Relaxed surfaces of Zr5RuSb2 (Pbcn)

Miller indices refer to the conventional cell with roughly a = 11.0 Å, b = 11.1 Å, c = 5.5 Å. A slab's termination, or an adsorbate's site, needn't be the most stable one. Unless it was free, the lattice is the bulk crystal's, which may come from another functional.

A (010) slab (4 Ru, 8 Sb and 20 Zr atoms), relaxed in PBEsol:
32
Lattice="5.4883 0 0 0 11.0165 0 0 0 25.2374" pbc="T T F"
Zr 0 0.887 7.814
Zr 2.744 10.13 7.814
Sb 0.001 3.688 8.019
Sb 2.744 7.328 8.019
Zr 2.745 2.335 9.03
Zr 5.488 8.682 9.03
Ru 1.372 0 9.699
Ru 4.116 0 9.699
Zr 1.372 5.508 9.814
Zr 4.116 5.508 9.814
Zr 0.001 2.287 10.758
Zr 2.743 8.729 10.758
Sb 2.745 3.718 11.62
Sb 5.487 7.298 11.62
Zr 2.744 0.793 12.171
Zr 0 10.223 12.171
Zr 0 4.715 13.067
Zr 2.744 6.301 13.067
Sb 0.001 1.79 13.617
Sb 2.743 9.226 13.617
Zr 2.745 3.221 14.48
Zr 5.487 7.795 14.48
Zr 1.372 0 15.423
Zr 4.116 0 15.423
Ru 1.372 5.508 15.539
Ru 4.116 5.508 15.539
Zr 0.001 3.174 16.207
Zr 2.743 7.843 16.207
Sb 2.745 1.82 17.219
Sb -0.001 9.196 17.219
Zr 2.744 4.622 17.423
Zr 0 6.395 17.423

A (110) slab (8 Ru, 16 Sb and 40 Zr atoms), relaxed in PBEsol:
64
Lattice="5.4883 0 0 0 15.6054 0 0 0 30.6988" pbc="T T F"
Sb 0.001 5.149 7.49
Sb 5.486 10.355 7.488
Zr 1.326 7.752 7.707
Zr 4.163 7.752 7.704
Zr 2.746 4.955 9.122
Zr 2.743 10.546 9.119
Zr 5.487 2.891 9.334
Zr 5.484 12.612 9.337
Sb 5.481 15.555 9.886
Sb 2.746 7.75 10.164
Zr 0.004 6.099 10.416
Zr 0 9.401 10.412
Zr 2.746 1.733 10.62
Zr 2.741 13.765 10.626
Ru 1.378 3.882 11.208
Ru 4.112 3.88 11.208
Ru 1.376 11.615 11.208
Ru 4.109 11.617 11.207
Zr 0.001 1.636 12.472
Zr 2.747 5.95 12.502
Zr 2.749 9.553 12.5
Zr 0 13.871 12.474
Sb 0.003 7.752 12.808
Sb 2.745 15.556 12.873
Zr 0.002 4.866 13.64
Zr 0.006 10.641 13.636
Zr 2.744 2.803 13.673
Zr 2.746 12.703 13.674
Sb 0.001 2.494 15.322
Zr 1.376 7.752 15.326
Zr 4.117 7.751 15.325
Sb 0.004 13.008 15.323
Sb 2.745 5.206 15.377
Sb 2.748 10.297 15.376
Zr 1.372 15.555 15.374
Zr 4.12 15.553 15.373
Zr 0 4.897 17.026
Zr 0.002 10.602 17.025
Zr 2.746 2.833 17.059
Zr 2.75 12.664 17.063
Sb 0 7.749 17.826
Sb 2.747 15.553 17.891
Zr 0.003 1.75 18.197
Zr 2.746 6.064 18.227
Zr 2.744 9.434 18.225
Zr 0.005 13.752 18.199
Ru 1.367 3.82 19.491
Ru 4.122 3.818 19.49
Ru 1.364 11.688 19.492
Ru 4.12 11.69 19.491
Zr 0.002 5.966 20.079
Zr 5.485 9.54 20.073
Zr 2.749 1.601 20.283
Zr 2.744 13.904 20.287
Sb 0.002 15.555 20.534
Sb 2.736 7.75 20.812
Zr 2.743 4.809 21.365
Zr 2.74 10.693 21.362
Zr 0.002 2.745 21.577
Zr 5.487 12.759 21.58
Zr 1.419 15.553 22.995
Zr 4.07 15.554 22.992
Sb 2.746 2.551 23.209
Sb 2.742 12.95 23.21

A (210) slab (12 Ru, 24 Sb and 60 Zr atoms), relaxed in PBEsol with the first 64 atoms held:
96
Lattice="5.4883 0 0 0 24.6988 0 0 0 33.9103" pbc="T T F"
Zr 2.849 1.7 12.419
Sb 5.409 17.318 12.43
Zr 2.777 22.929 12.587
Zr 2.711 9.849 12.951
Ru 1.372 7.591 13.148
Zr 0.105 0.222 13.155
Sb 5.409 11.531 13.209
Zr 4.116 19.779 13.228
Sb 0.079 3.21 13.307
Zr 1.372 19.661 13.287
Ru 4.116 7.15 13.368
Zr 5.384 14.519 13.36
Zr 2.777 4.892 13.565
Zr 2.711 16.511 13.928
Zr 2.639 13.041 14.097
Sb 0.079 22.122 14.085
Sb 2.823 0.022 14.895
Zr 5.384 9.103 14.884
Zr 5.455 5.633 15.052
Zr 0.033 17.253 15.416
Zr 2.639 7.626 15.62
Ru 1.372 14.994 15.613
Zr 4.116 2.484 15.693
Sb 2.823 18.935 15.674
Zr 1.372 2.365 15.752
Sb 2.665 10.613 15.771
Ru 4.116 14.553 15.833
Zr 2.849 21.922 15.825
Zr 5.455 12.295 16.03
Zr 0.033 23.914 16.393
Sb 2.665 4.826 16.55
Zr 0.105 20.444 16.562
Zr 2.849 16.506 17.349
Sb 5.409 7.425 17.36
Zr 2.777 13.036 17.517
Zr 2.711 24.656 17.881
Sb 5.409 1.639 18.139
Zr 0.105 15.029 18.085
Ru 1.372 22.397 18.078
Zr 1.372 9.768 18.217
Zr 4.116 9.887 18.158
Sb 0.079 18.016 18.236
Zr 5.384 4.626 18.29
Ru 4.116 21.956 18.298
Zr 2.777 19.698 18.495
Zr 2.711 6.619 18.858
Zr 2.639 3.148 19.027
Sb 0.079 12.229 19.015
Sb 2.823 14.829 19.825
Zr 5.384 23.91 19.814
Zr 5.455 20.439 19.982
Zr 0.033 7.36 20.346
Ru 1.372 5.102 20.543
Sb 2.823 9.042 20.604
Zr 4.116 17.29 20.623
Zr 2.639 22.432 20.55
Sb 2.665 0.72 20.701
Zr 1.372 17.171 20.682
Ru 4.116 4.661 20.763
Zr 2.849 12.029 20.755
Zr 5.455 2.402 20.96
Zr 0.033 14.022 21.323
Zr 0.105 10.552 21.492
Sb 2.665 19.633 21.48
Sb 5.481 2.577 7.415
Zr 1.352 4.932 8.506
Zr 4.171 4.969 8.471
Zr 5.418 24.683 8.62
Zr 2.752 1.854 8.92
Sb 0.052 7.463 9.184
Zr 2.659 23.038 9.428
Zr 0.028 2.559 10.464
Ru 1.425 0.142 10.629
Sb 2.805 4.142 10.791
Zr 2.766 7.148 10.804
Sb 2.689 20.53 10.787
Ru 4.171 24.516 10.794
Zr 5.477 22.159 11.097
Zr 0.057 5.621 11.605
Zr 5.448 8.965 11.617
Zr 2.704 3.286 22.294
Zr 2.801 6.631 22.306
Zr 2.733 14.791 22.813
Zr 0.022 5.104 23.106
Sb 0.061 8.109 23.12
Ru 1.427 12.435 23.117
Sb 5.433 16.421 23.123
Ru 4.169 12.11 23.281
Zr 2.772 9.693 23.447
Zr 5.403 13.912 24.483
Sb 2.796 4.789 24.726
Zr 0.008 10.398 24.99
Zr 2.674 12.267 25.291
Zr 1.427 7.283 25.439
Zr 4.096 7.32 25.404
Sb 2.737 9.675 26.495
